Relaxed point defects in MgHgSn2P4 (I-4)

Each is one defect in a periodic cell, named by the atoms that it adds and removes. Nearby atoms may have rearranged, and its site needn't be the most stable one. Unless it was free, the lattice is the bulk crystal's, which may come from another functional.

Si in place of one P atom (Hg6Mg6P23SiSn12, charge +1), loosely relaxed in r2SCAN+rVV10:
48
Lattice="2.9444 -8.8331 -5.7527 2.9444 8.8331 -5.7527 8.8331 -2.9444 5.7527" pbc="T T T"
Sn 8.803 -0.02 -8.636
Hg 5.868 2.955 -8.54
Hg 5.584 -2.748 -8.321
P 4.239 1.454 -7.284
P 4.345 -4.518 -7.129
P 7.315 -1.381 -7.14
Mg 8.724 -2.925 -5.777
Sn 5.754 0.12 -5.794
Sn 5.837 -5.9 -5.651
Mg 2.952 2.949 -5.721
Si 6.781 2.253 -4.778
P 5.039 3.796 -4.561
P 4.404 -1.463 -4.394
P 10.266 -1.47 -4.432
P 4.385 -7.383 -4.268
P 7.34 -4.403 -4.335
P 13.239 -4.372 -4.346
Sn 5.91 -2.869 -2.975
Sn 11.693 -2.946 -2.972
Hg 8.812 -5.893 -2.854
Hg 2.94 -0.035 -2.878
Hg 8.821 5.831 -2.85
Hg 9.148 -0.15 -2.629
Sn 6.043 2.707 -2.428
P 4.552 -4.357 -1.52
P 10.325 -10.328 -1.403
P 7.355 -7.433 -1.44
P 10.299 -4.374 -1.447
P 1.511 -1.557 -1.368
P 7.331 -1.437 -1.438
P 10.375 1.593 -1.373
P 7.372 4.446 -1.271
P 4.317 1.406 -1.247
Mg 6.065 -5.783 -0.085
Sn 8.864 -8.834 -0.019
Mg 11.727 -5.886 -0.011
Sn 3.061 -3.019 -0.023
Sn 8.851 -2.902 -0.012
Mg 0.059 -0.011 -0.012
Mg 5.863 -0.048 0.091
Sn 8.83 2.948 0.076
P 10.286 -7.358 1.428
P 7.445 -4.382 1.441
P 10.297 -1.447 1.442
P 4.38 -1.513 1.484
P 7.38 1.444 1.45
Sn 8.892 -5.861 2.862
Sn 8.8 -0.049 2.876

Si in place of one P atom (Hg12Mg12P47SiSn24, charge -1), relaxed in r2SCAN+rVV10:
96
Lattice="-8.8331 -8.8331 -5.7527 8.8331 -8.8331 -5.7527 5.8887 -5.8887 11.5055" pbc="T T T"
P 1.509 -16.205 -10.074
Hg -0.014 -14.74 -8.608
P 1.467 -19.125 -7.182
P -4.389 -13.226 -7.172
P 1.493 -13.199 -7.203
Mg 3.031 -14.646 -5.838
Mg -2.939 -8.838 -5.754
Mg 2.944 -20.583 -5.746
Sn 0.025 -17.635 -5.723
Mg -2.922 -14.72 -5.748
Sn -0.007 -11.792 -5.743
Sn 5.917 -11.756 -5.735
Si 1.544 -16.114 -4.39
P -1.421 -7.382 -4.352
P 4.451 -19.156 -4.299
P -1.452 -13.254 -4.307
P 4.467 -13.239 -4.328
P -4.452 -10.279 -4.334
P 1.451 -10.298 -4.334
P 7.351 -10.261 -4.323
P 4.43 -7.398 -4.336
Hg 2.87 -17.607 -2.943
Sn 0.034 -14.745 -2.899
Sn 5.867 -14.738 -2.865
Hg -2.948 -11.766 -2.873
Hg 2.923 -11.801 -2.856
Hg 8.834 -11.786 -2.888
Sn -5.904 -8.85 -2.862
Sn 0.004 -8.845 -2.881
Sn 5.875 -8.833 -2.871
Hg -2.916 -5.889 -2.895
Hg 2.951 -5.891 -2.876
P -4.402 -7.401 -1.46
P 4.441 -22.048 -1.409
P 4.439 -16.188 -1.399
P -1.455 -16.138 -1.409
P 1.425 -13.27 -1.391
P 7.334 -13.276 -1.441
P -1.447 -10.279 -1.41
P 4.43 -10.291 -1.42
P 1.451 -7.393 -1.426
P 7.324 -7.414 -1.425
P -1.447 -4.381 -1.422
Mg 0.003 -17.662 -0.021
Mg 5.894 -17.669 0.018
Sn 2.944 -14.717 -0.013
Sn 8.838 -14.692 -0.008
Mg 0 -11.768 0.026
Mg 5.884 -11.79 -0.001
Sn -2.955 -8.844 0.01
Sn 2.958 -8.826 0.001
Mg -0.006 -5.898 -0.002
Sn 2.95 -2.949 0.001
P 4.39 -19.134 1.422
P 1.506 -16.218 1.413
P 7.397 -16.185 1.402
P -1.493 -13.244 1.431
P 4.389 -13.239 1.424
P 10.284 -13.216 1.426
P 1.506 -10.304 1.432
P 7.383 -10.341 1.402
P -1.508 -7.344 1.425
P 4.403 -7.34 1.427
P 1.502 -4.448 1.409
Sn 2.948 -17.671 2.869
Sn 8.823 -17.641 2.857
Hg 0.015 -14.73 2.877
Hg 5.892 -14.719 2.88
Hg 11.771 -14.709 2.89
Sn -2.937 -11.782 2.874
Sn 2.953 -11.774 2.872
Sn 8.834 -11.752 2.875
Hg -0.002 -8.825 2.889
Hg 5.928 -8.828 2.877
Sn 2.954 -5.883 2.876
P 4.401 -16.228 4.328
P 10.29 -16.233 4.335
P 1.499 -13.218 4.335
P 7.391 -13.219 4.322
P -1.493 -10.334 4.34
P 4.406 -10.327 4.323
P 10.306 -10.332 4.329
P 1.498 -7.322 4.339
P 4.389 -4.429 4.341
Mg 8.826 -14.73 5.743
Sn 5.905 -11.771 5.738
Mg -2.929 -14.712 5.756
Sn 0.004 -11.775 5.76
Sn 11.757 -11.783 5.76
Mg 2.952 -8.833 5.75
Sn 5.884 -5.887 5.755
P 1.45 -10.279 7.178
P 7.344 -10.284 7.172
P 4.429 -7.368 7.183
Sn 5.891 -8.827 8.618
P 7.345 -7.391 10.084

Si in place of one P atom (Hg12Mg12P47SiSn24, atomic moments summing to 0.4 μB), loosely relaxed in r2SCAN+rVV10:
96
Lattice="-8.8331 -8.8331 -5.7527 8.8331 -8.8331 -5.7527 5.8887 -5.8887 11.5055" pbc="T T T"
P 1.492 -16.203 -10.085
Hg -0.024 -14.737 -8.622
P 1.483 -13.257 -7.15
P -4.398 -13.226 -7.174
Mg 3.076 -14.69 -5.787
Sn 5.902 -11.757 -5.755
Mg -2.95 -8.836 -5.753
Mg -2.941 -14.722 -5.744
Sn -0.012 -11.793 -5.736
P 4.467 -19.186 -4.352
P 4.428 -7.365 -4.353
Si 1.503 -16.218 -4.29
P -1.466 -13.255 -4.31
P 4.466 -13.23 -4.309
P -4.461 -10.283 -4.339
P 1.444 -10.295 -4.338
P 7.338 -10.271 -4.335
P -1.438 -7.387 -4.338
Hg 3.057 -17.68 -2.862
Sn -0.001 -14.713 -2.869
Sn 5.898 -14.712 -2.875
Hg -2.961 -11.766 -2.877
Hg 2.914 -11.782 -2.851
Hg 8.83 -11.791 -2.903
Sn -5.916 -8.848 -2.882
Sn 0.006 -8.841 -2.879
Sn 5.874 -8.821 -2.892
Hg -2.929 -5.882 -2.899
Hg 2.94 -5.89 -2.872
P -4.412 -7.414 -1.462
P 4.422 -22.044 -1.423
P -1.474 -16.144 -1.409
P 4.458 -16.137 -1.388
P 7.344 -13.27 -1.424
P 1.419 -13.247 -1.387
P -1.452 -10.28 -1.425
P 4.426 -10.27 -1.431
P 10.294 -10.295 -1.443
P 1.45 -7.393 -1.424
P 7.315 -7.398 -1.43
P -1.455 -4.385 -1.427
Mg 5.887 -23.541 -0.004
Sn 2.933 -20.588 -0.013
Mg 5.895 -17.667 0.017
Mg -0.018 -17.646 -0.005
Sn 2.921 -14.7 0.005
Sn 8.828 -14.72 0.003
Mg -0.012 -11.755 0.032
Mg 5.865 -11.786 -0.012
Mg 11.752 -11.772 -0.014
Sn -2.934 -8.834 -0.005
Sn 2.945 -8.828 0.005
Sn 8.819 -8.833 -0.004
Mg -0.007 -5.895 -0.01
Sn 2.939 -2.949 -0.004
P 4.383 -19.117 1.421
P 1.5 -16.216 1.42
P 7.387 -16.209 1.439
P -1.497 -13.245 1.425
P 4.378 -13.231 1.43
P 10.269 -13.227 1.422
P 1.501 -10.308 1.437
P 7.355 -10.336 1.403
P -1.503 -7.341 1.423
P 4.389 -7.342 1.427
P 1.497 -4.451 1.404
Sn 2.943 -17.665 2.88
Sn 8.824 -17.677 2.894
Hg 0.004 -14.73 2.881
Hg 5.88 -14.717 2.887
Hg 11.761 -14.716 2.88
Sn -2.932 -11.792 2.878
Sn 2.944 -11.767 2.886
Sn 8.813 -11.764 2.853
Hg -0.005 -8.826 2.887
Hg 5.899 -8.83 2.881
Sn 2.941 -5.886 2.875
P 4.398 -16.227 4.336
P 10.276 -16.22 4.336
P 1.488 -13.219 4.331
P 7.383 -13.21 4.328
P -1.498 -10.331 4.333
P 4.397 -10.324 4.339
P 10.274 -10.293 4.293
P 1.488 -7.326 4.335
P 4.383 -4.435 4.333
Mg 8.82 -14.72 5.75
Sn -0.004 -11.776 5.756
Sn 5.888 -11.773 5.753
Mg 2.937 -8.828 5.758
Sn 5.867 -5.883 5.761
P 1.436 -10.282 7.177
P 7.335 -10.285 7.173
P 4.427 -7.374 7.185
Sn 5.888 -8.825 8.625
P 7.336 -7.387 10.086

One interstitial H atom (HHg6Mg6P24Sn12, charge +1), loosely relaxed in r2SCAN+rVV10:
49
Lattice="2.9444 -8.8331 -5.7527 2.9444 8.8331 -5.7527 8.8331 -2.9444 5.7527" pbc="T T T"
Hg 5.831 -2.937 -8.622
Sn 8.812 0 -8.638
Hg 5.903 2.949 -8.608
P 4.379 -4.446 -7.166
P 7.337 -1.436 -7.189
P 4.322 1.458 -7.23
Mg 8.751 -2.961 -5.774
Sn 5.743 -0.05 -5.845
Sn 5.85 -5.897 -5.741
Mg 2.942 2.951 -5.73
P 7.089 1.641 -4.486
P 13.203 -4.418 -4.361
P 10.337 -1.552 -4.407
P 4.412 -7.387 -4.326
P 7.314 -4.423 -4.327
P 4.397 -1.5 -4.313
P 4.398 4.453 -4.345
H 7.576 0.665 -3.569
Hg 8.81 -5.898 -2.852
Sn 5.886 -2.953 -2.894
Sn 11.755 -2.999 -2.913
Hg 2.912 0.026 -2.875
Sn 5.766 3.038 -2.827
Hg 9.283 -0.314 -2.53
P 10.322 -10.279 -1.421
P 7.329 -7.409 -1.413
P 4.436 -4.383 -1.403
P 10.303 -4.401 -1.416
P 1.455 -1.484 -1.419
P 7.339 -1.503 -1.409
P 4.401 1.5 -1.41
P 10.359 1.578 -1.37
P 7.319 4.418 -1.428
Sn 8.846 -8.829 -0.01
Mg 5.943 -5.867 -0.015
Mg 11.751 -5.905 0.002
Sn 8.821 -2.967 0.022
Sn 2.941 -2.924 -0.004
Mg 5.876 0.014 -0.002
Sn 8.761 2.949 0.011
Mg 11.761 5.884 -0.005
P 10.271 -7.357 1.435
P 4.38 -1.441 1.417
P 10.26 -1.446 1.411
P 7.355 1.448 1.434
P 7.37 -4.423 1.452
Sn 8.857 -5.867 2.861
Hg 5.87 -2.908 2.886
Sn 8.822 0.001 2.874

One interstitial H atom (HHg6Mg6P24Sn12, charge -1), loosely relaxed in r2SCAN+rVV10:
49
Lattice="2.9444 -8.8331 -5.7527 2.9444 8.8331 -5.7527 8.8331 -2.9444 5.7527" pbc="T T T"
Hg 5.941 -3.043 -8.7
Hg 5.895 2.926 -8.631
P 4.397 -4.442 -7.194
P 7.369 -1.446 -7.221
P 4.382 1.426 -7.194
Sn 5.874 -5.908 -5.774
Mg 8.818 -2.94 -5.793
Sn 5.866 -0.032 -5.777
Mg 8.73 3.024 -5.728
Mg 3.002 8.779 -5.744
P 7.328 -4.41 -4.37
P 10.328 -1.505 -4.359
P 4.488 4.388 -4.445
P 4.454 -7.401 -4.339
P 13.236 -4.411 -4.331
P 4.424 -1.506 -4.343
P 7.301 1.465 -4.348
H 8.626 -9.018 -2.993
Hg 8.802 -5.9 -2.872
Sn 5.842 -3.014 -2.897
Sn 11.767 -2.966 -2.898
Hg 2.834 -0.071 -2.873
Hg 8.811 -0.023 -2.903
Sn 5.825 2.928 -2.932
Sn 5.906 -8.723 -2.787
Hg 8.917 5.785 -2.745
P 7.309 -1.534 -1.47
P 4.376 1.476 -1.478
P 10.3 1.482 -1.459
P 4.355 -4.372 -1.43
P 10.301 -4.386 -1.426
P 1.407 -1.58 -1.427
P 7.305 4.34 -1.429
P 10.401 -10.278 -1.326
P 7.316 -7.273 -1.288
Mg 5.93 0.068 -0.104
Sn 8.833 -8.819 0.001
Mg 11.764 -5.895 -0.02
Sn 8.798 -2.935 -0.013
Mg 11.77 0.004 -0.03
Sn 8.854 2.946 -0.011
Sn 3.11 -2.724 0.128
P 10.282 -7.355 1.413
P 7.36 -4.431 1.407
P 10.26 -1.449 1.391
P 7.404 1.481 1.401
P 4.918 -0.993 1.906
Sn 8.815 -5.903 2.838
Sn 8.819 -0.013 2.868

One interstitial H atom (HHg6Mg6P24Sn12, atomic moments summing to 0.5 μB), loosely relaxed in r2SCAN+rVV10:
49
Lattice="2.9444 -8.8331 -5.7527 2.9444 8.8331 -5.7527 8.8331 -2.9444 5.7527" pbc="T T T"
Mg 5.926 -0.014 -11.478
Hg 5.894 -2.95 -8.635
Hg 5.862 2.932 -8.639
P 4.395 -4.434 -7.178
P 7.372 -1.427 -7.178
P 4.389 1.448 -7.165
Sn 5.881 -5.879 -5.755
Mg 8.822 -2.921 -5.755
Sn 5.878 0.001 -5.749
Mg 8.809 2.98 -5.714
P 4.453 -7.371 -4.321
P 7.341 -4.399 -4.343
P 13.226 -4.384 -4.321
P 4.439 -1.496 -4.336
P 10.33 -1.484 -4.333
P 7.323 1.489 -4.326
P 4.45 4.405 -4.343
Hg 8.833 -5.897 -2.879
Sn 5.884 -2.964 -2.89
Sn 11.768 -2.94 -2.873
Hg 2.908 -0.029 -2.889
Hg 8.832 -0.001 -2.873
Sn 5.865 2.936 -2.887
Sn 5.889 -8.749 -2.799
Hg 8.913 5.776 -2.72
P 10.372 -10.27 -1.358
P 4.433 -4.412 -1.444
P 10.31 -4.381 -1.42
P 1.446 -1.515 -1.417
P 7.33 -1.505 -1.434
P 4.393 1.504 -1.445
P 10.318 1.505 -1.427
P 7.31 4.361 -1.386
P 7.35 -7.32 -1.344
Mg 5.912 0.065 -0.075
Sn 8.839 -8.824 0.014
Mg 11.771 -5.879 -0.012
Sn 2.991 -2.932 -0.001
Sn 8.822 -2.93 -0.002
Mg 11.773 0.015 -0.006
Sn 8.853 2.951 0.013
P 10.285 -7.332 1.42
P 7.388 -4.42 1.428
P 10.277 -1.447 1.411
P 7.406 1.464 1.413
P 4.639 -1.248 1.674
H 5.581 -0.361 2.283
Sn 8.832 -5.89 2.87
Sn 8.833 -0.008 2.876

One Mg vacancy (Hg8Mg7P32Sn16), relaxed in r2SCAN+rVV10:
63
Lattice="-11.7774 0 0 0 -11.7774 0 17.6662 17.6662 11.5055" pbc="T T T"
Sn -8.888 -8.889 0.018
Mg -5.889 -5.889 0
Sn -2.89 -2.888 0.018
Mg -5.889 0 0.002
P -1.358 -1.281 1.228
P 1.358 1.281 1.228
P -7.407 -7.369 1.415
P -1.485 -7.363 1.43
P -4.371 -4.408 1.415
P 1.485 -4.414 1.43
P -7.4 -1.454 1.431
P -4.378 1.454 1.431
Hg -0.087 -2.848 2.772
Sn -2.882 -0.038 2.82
Sn 2.882 0.038 2.82
Hg 0.087 2.848 2.772
Sn -2.933 -5.888 2.869
Sn 2.933 -5.89 2.869
Hg -5.884 -2.935 2.871
Hg -5.894 2.935 2.871
P -1.469 -4.415 4.307
P 4.405 -4.443 4.321
P 1.472 -1.452 4.302
P -4.383 -1.442 4.318
P 4.383 1.442 4.318
P -1.472 1.452 4.302
P -4.405 4.443 4.321
P 1.469 4.415 4.307
Mg 2.937 -2.939 5.743
Sn 0 0 5.739
Mg -2.937 2.939 5.743
Sn 5.889 0 5.753
Mg 2.95 2.952 5.763
Sn 0 5.889 5.753
Sn 5.889 5.889 5.766
Mg 8.828 8.826 5.763
P 1.446 1.484 7.184
P 7.331 1.506 7.188
P 4.436 4.416 7.203
P 10.303 4.419 7.199
P 1.474 7.358 7.199
P 7.341 7.361 7.203
P 4.446 10.271 7.188
P 10.332 10.294 7.184
Sn 11.776 2.955 8.636
Sn 11.779 8.822 8.636
Hg 2.953 11.772 8.635
Hg 8.824 11.782 8.635
Sn 5.927 3.006 8.685
Hg 8.737 5.802 8.733
Hg 3.041 5.975 8.733
Sn 5.85 8.771 8.685
P 13.252 4.404 10.075
P 10.303 7.373 10.075
P 7.343 10.266 10.075
P 13.258 10.26 10.09
P 4.435 13.289 10.075
P 10.297 13.295 10.09
P 7.17 4.53 10.277
P 4.607 7.247 10.277
Sn 14.778 8.778 11.488
Mg 5.889 11.777 11.503
Sn 8.777 14.776 11.488

One interstitial Zn atom (Hg6Mg6P24Sn12Zn), loosely relaxed in r2SCAN+rVV10:
49
Lattice="2.9444 -8.8331 -5.7527 2.9444 8.8331 -5.7527 8.8331 -2.9444 5.7527" pbc="T T T"
Hg 6.074 -3.013 -7.678
P 4.441 1.397 -7.21
P 4.304 -4.564 -6.955
P 7.577 -1.276 -6.956
Mg 8.763 2.901 -5.759
Sn 5.825 5.883 -5.782
Sn 5.875 -5.99 -5.654
Mg 2.916 -2.926 -5.653
Sn 5.879 0.069 -5.656
Mg 8.896 -2.966 -5.617
P 13.176 -4.456 -4.466
P 4.362 4.377 -4.388
P 4.383 -7.478 -4.322
P 7.32 -4.439 -4.304
P 4.446 -1.475 -4.298
P 10.439 -1.509 -4.294
P 7.322 1.519 -4.223
Sn 5.943 -8.845 -2.938
Hg 8.787 -5.974 -2.859
Hg 2.954 -5.889 -2.907
Sn 5.867 -2.978 -2.886
Sn 11.826 -3.045 -2.867
Hg 2.865 -0.039 -2.852
Sn 11.705 2.885 -2.912
Sn 5.798 2.98 -2.87
Hg 8.893 -0.053 -2.845
P 10.517 -10.054 -1.629
P 7.254 4.579 -1.589
P 10.342 -4.511 -1.472
P 1.378 -1.538 -1.451
P 4.365 1.489 -1.452
P 7.317 -7.428 -1.391
P 4.397 -4.404 -1.422
P 7.365 -1.576 -1.449
P 10.26 1.551 -1.344
Sn 8.916 -8.896 -0.088
Sn 8.809 -3.101 -0.067
Mg 5.833 -0.069 -0.127
Mg 11.726 -0.139 -0.078
Sn 8.575 3.057 -0.145
P 7.196 1.492 1.25
P 10.271 -1.644 1.294
P 10.246 -7.374 1.426
P 7.32 -4.492 1.392
P 4.38 -1.494 1.361
Zn 10.867 2.064 1.486
Sn 9.131 0.313 2.393
Hg 6.068 -2.796 2.866
Mg 8.74 -2.903 5.61

One interstitial Zn atom (Hg12Mg12P48Sn24Zn, charge +2), loosely relaxed in r2SCAN+rVV10:
97
Lattice="-8.8331 -8.8331 -5.7527 8.8331 -8.8331 -5.7527 5.8887 -5.8887 11.5055" pbc="T T T"
Mg 0.011 -17.655 -11.479
P 1.488 -16.172 -10.074
Hg -0.027 -14.717 -8.604
P 1.482 -13.224 -7.158
P 1.508 -19.093 -7.146
P -4.405 -13.234 -7.148
Mg 2.846 -14.746 -5.717
Sn -5.882 -11.78 -5.738
Sn -0.026 -11.794 -5.742
Sn 5.91 -11.609 -5.712
Mg -2.953 -8.835 -5.738
P 4.53 -13.31 -4.372
P 1.42 -10.274 -4.352
P 4.396 -19.226 -4.256
P 1.418 -16.21 -4.29
P -1.453 -13.281 -4.311
P -4.437 -10.291 -4.313
P 7.376 -10.241 -4.251
P -1.45 -7.389 -4.303
P 4.434 -7.375 -4.304
Sn -0.029 -14.751 -2.857
Hg -2.966 -11.818 -2.871
Sn -5.93 -8.844 -2.921
Hg -2.953 -5.892 -2.934
Hg 2.908 -17.689 -2.844
Hg 8.858 -11.775 -2.837
Hg 2.792 -11.693 -2.774
Sn -0.007 -8.837 -2.846
Sn 5.887 -8.796 -2.842
Hg 2.944 -5.893 -2.843
Sn 5.884 -14.731 -2.719
P 4.427 -22.072 -1.378
P -1.471 -16.189 -1.398
P 4.405 -16.211 -1.374
P 1.456 -13.332 -1.413
P 7.362 -13.253 -1.373
P -1.437 -10.341 -1.424
P 4.447 -10.297 -1.431
P 1.455 -7.406 -1.403
P 7.339 -7.373 -1.384
P -4.448 -7.467 -1.34
P -1.447 -4.325 -1.341
Zn -2.936 -5.909 -0.064
Mg 5.885 -17.684 0.046
Sn 8.824 -14.725 0.048
Mg -0.002 -11.838 0.014
Mg 5.872 -11.778 0.036
Mg 11.757 -11.81 0.012
Sn -2.971 -9.022 0.039
Sn 2.953 -8.848 0.011
Sn 8.814 -8.843 0.02
Mg 0.089 -5.875 0.042
Mg 5.874 -5.892 0.029
Sn 2.933 -14.75 0.051
P 4.371 -19.124 1.448
P 4.382 -13.247 1.438
P 10.263 -13.233 1.449
P 1.503 -10.364 1.393
P 7.378 -10.33 1.441
P 4.389 -7.365 1.438
P -1.591 -7.326 1.39
P 1.477 -16.227 1.456
P 7.38 -16.22 1.451
P -1.506 -13.262 1.451
P 1.523 -4.417 1.468
Sn 2.93 -17.673 2.905
Sn 8.823 -17.663 2.912
Hg -0.005 -14.737 2.911
Hg 5.875 -14.733 2.901
Hg 11.787 -14.7 2.885
Sn -2.942 -11.825 2.917
Sn 2.943 -11.796 2.894
Sn 8.815 -11.78 2.902
Hg 5.881 -8.85 2.898
Sn 2.96 -5.9 2.892
Hg 0.145 -8.942 2.974
P 10.262 -16.175 4.339
P 7.352 -13.222 4.346
P -1.508 -10.316 4.333
P 4.374 -10.334 4.346
P 4.385 -16.226 4.351
P 1.48 -13.224 4.352
P 10.268 -10.346 4.361
P 1.479 -7.313 4.352
P 4.393 -4.459 4.355
Mg 8.817 -14.686 5.773
Sn 0.004 -11.763 5.759
Sn 5.868 -11.774 5.762
Sn 11.767 -11.778 5.779
Mg 2.941 -8.828 5.768
Mg 8.824 -8.84 5.773
Sn 5.885 -5.904 5.771
P 1.44 -10.273 7.204
P 7.335 -10.316 7.187
P 4.431 -7.382 7.198
Sn 5.929 -8.82 8.599
P 7.326 -7.4 10.117

One interstitial Zn atom (Hg12Mg12P48Sn24Zn, charge +1, atomic moments summing to 0.6 μB), relaxed in r2SCAN+rVV10:
97
Lattice="-8.8331 -8.8331 -5.7527 8.8331 -8.8331 -5.7527 5.8887 -5.8887 11.5055" pbc="T T T"
P 1.493 -16.198 -10.084
Hg -0.007 -14.727 -8.618
P 1.474 -19.129 -7.174
P -4.402 -13.245 -7.176
P 1.491 -13.221 -7.164
Mg -2.957 -8.843 -5.76
Mg 2.884 -14.734 -5.727
Sn -0.008 -11.782 -5.746
Sn 5.91 -11.644 -5.743
P -4.466 -10.284 -4.351
P -1.417 -7.411 -4.354
P 4.407 -19.21 -4.295
P 1.431 -16.199 -4.318
P -1.444 -13.275 -4.33
P 4.5 -13.269 -4.333
P 1.438 -10.285 -4.339
P 7.375 -10.247 -4.287
P 4.442 -7.384 -4.325
Hg -2.95 -5.894 -3.076
Hg 2.922 -17.681 -2.872
Sn -0.012 -14.737 -2.871
Hg -2.977 -11.792 -2.924
Hg 8.834 -11.806 -2.875
Sn -5.921 -8.852 -2.893
Sn 0.003 -8.849 -2.856
Sn 5.891 -8.812 -2.856
Hg 2.939 -5.894 -2.878
Hg 2.877 -11.742 -2.819
Sn 5.88 -14.734 -2.745
P 4.434 -22.067 -1.403
P -1.463 -16.169 -1.412
P 4.403 -16.207 -1.379
P 1.451 -13.31 -1.412
P 7.355 -13.267 -1.374
P -1.447 -10.336 -1.444
P 4.447 -10.285 -1.42
P -4.408 -7.403 -1.386
P 1.456 -7.402 -1.418
P 7.344 -7.379 -1.4
P -1.484 -4.372 -1.399
Zn -2.942 -5.885 -0.096
Mg 5.89 -17.684 0.032
Sn -2.951 -14.706 -0.012
Sn 2.931 -14.739 0.036
Sn 8.832 -14.733 0.034
Mg 0.004 -11.808 0.007
Mg 5.877 -11.774 0.03
Mg 11.757 -11.798 -0.011
Sn -2.965 -8.971 0.006
Sn 2.952 -8.842 0.004
Sn 8.823 -8.85 0.002
Mg 0.054 -5.886 0.005
Mg 5.881 -5.892 0.016
Sn 2.946 -2.955 -0.018
P 4.387 -19.132 1.434
P 1.482 -16.222 1.446
P 7.382 -16.22 1.441
P -1.5 -13.242 1.43
P 4.381 -13.239 1.433
P 10.27 -13.228 1.427
P 1.502 -10.339 1.405
P 7.38 -10.323 1.434
P -1.561 -7.346 1.409
P 4.382 -7.348 1.428
P 1.504 -4.43 1.424
Hg 11.804 -14.696 2.85
Sn 2.938 -17.682 2.884
Sn 8.831 -17.652 2.908
Hg 0.008 -14.712 2.896
Hg 5.872 -14.729 2.888
Sn -2.942 -11.806 2.894
Sn 2.942 -11.776 2.884
Sn 8.829 -11.775 2.885
Hg 0.067 -8.877 2.92
Hg 5.883 -8.83 2.883
Sn 2.946 -5.885 2.876
P 4.388 -16.234 4.337
P 10.28 -16.165 4.318
P 1.491 -13.206 4.346
P 7.368 -13.223 4.327
P -1.504 -10.321 4.324
P 4.39 -10.326 4.334
P 10.284 -10.341 4.345
P 1.487 -7.315 4.336
P 4.393 -4.43 4.317
Sn -0.015 -11.768 5.745
Sn 5.892 -11.767 5.74
Mg 2.948 -8.817 5.744
Mg -2.927 -14.713 5.753
Mg 8.817 -14.7 5.762
Sn 11.776 -11.783 5.765
Mg 8.832 -8.833 5.755
P 7.337 -10.292 7.171
P 1.413 -10.248 7.155
P 4.448 -7.366 7.157
Sn 5.909 -8.806 8.602
P 7.348 -7.383 10.086

One interstitial Cu atom (CuHg12Mg12P48Sn24, charge +1), relaxed in r2SCAN+rVV10:
97
Lattice="-8.8331 -8.8331 -5.7527 8.8331 -8.8331 -5.7527 5.8887 -5.8887 11.5055" pbc="T T T"
Mg 0.01 -17.655 -11.496
P 1.492 -16.183 -10.084
Hg -0.014 -14.72 -8.606
P 1.498 -19.091 -7.166
P -4.409 -13.233 -7.16
P 1.488 -13.223 -7.152
Mg 2.892 -14.734 -5.714
Sn -0.022 -11.787 -5.741
Sn 5.92 -11.671 -5.722
Mg -2.957 -8.83 -5.744
Mg 2.93 -8.809 -5.737
P 4.406 -19.205 -4.283
P 1.43 -16.192 -4.304
P -1.46 -13.268 -4.309
P 4.517 -13.294 -4.348
P -4.462 -10.278 -4.333
P 1.416 -10.273 -4.345
P 7.382 -10.254 -4.276
P -1.46 -7.379 -4.309
P 4.445 -7.385 -4.312
Hg 2.92 -17.68 -2.859
Sn -0.024 -14.74 -2.862
Hg -2.981 -11.785 -2.882
Hg 8.865 -11.789 -2.852
Sn -5.907 -8.817 -2.893
Sn -0.018 -8.838 -2.853
Sn 5.895 -8.822 -2.852
Hg -2.955 -5.889 -2.908
Hg 2.943 -5.895 -2.863
Sn 5.892 -14.719 -2.763
Hg 2.841 -11.743 -2.841
P 4.43 -22.062 -1.396
P -1.475 -16.179 -1.405
P 4.414 -16.193 -1.386
P 1.446 -13.31 -1.414
P 7.365 -13.258 -1.373
P -1.459 -10.311 -1.418
P 4.437 -10.302 -1.435
P -4.446 -7.419 -1.356
P 1.451 -7.403 -1.415
P 7.338 -7.378 -1.393
P -1.455 -4.354 -1.364
Cu -2.94 -5.89 -0.053
Mg 5.888 -17.679 0.032
Sn 2.931 -14.74 0.031
Sn 8.831 -14.731 0.036
Mg -0.013 -11.814 0.005
Mg 5.876 -11.774 0.028
Mg 11.758 -11.792 -0.001
Sn -2.979 -8.94 0.028
Sn 2.95 -8.852 -0.006
Sn 8.825 -8.838 0.013
Mg 0.049 -5.889 0.015
Mg 5.875 -5.89 0.026
Sn 2.937 -2.95 0.006
P 4.382 -19.122 1.443
P 1.475 -16.216 1.448
P 7.389 -16.227 1.447
P -1.512 -13.246 1.44
P 4.382 -13.244 1.43
P 10.272 -13.231 1.436
P 1.504 -10.356 1.392
P 7.384 -10.327 1.434
P 4.379 -7.363 1.428
P -1.578 -7.317 1.397
P 1.507 -4.438 1.441
Sn 2.929 -17.671 2.893
Sn 8.837 -17.663 2.915
Hg -0.016 -14.724 2.905
Hg 5.873 -14.735 2.888
Hg 11.791 -14.709 2.874
Sn -2.942 -11.796 2.907
Sn 2.94 -11.79 2.885
Sn 8.826 -11.778 2.894
Hg 0.094 -8.879 2.896
Hg 5.878 -8.845 2.885
Sn 2.949 -5.898 2.886
P 4.382 -16.227 4.346
P 10.281 -16.187 4.347
P 1.477 -13.214 4.345
P 7.358 -13.224 4.336
P -1.492 -10.305 4.321
P 4.379 -10.335 4.34
P 1.482 -7.326 4.34
P 4.388 -4.446 4.339
P 10.28 -10.34 4.357
Sn -0.003 -11.753 5.754
Sn 5.871 -11.779 5.76
Sn 11.774 -11.78 5.777
Mg 2.936 -8.833 5.761
Mg 8.824 -8.836 5.767
Sn 5.875 -5.891 5.763
P 1.439 -10.278 7.198
P 7.326 -10.301 7.182
P 4.435 -7.385 7.179
Sn 5.894 -8.832 8.62
P 7.328 -7.398 10.099
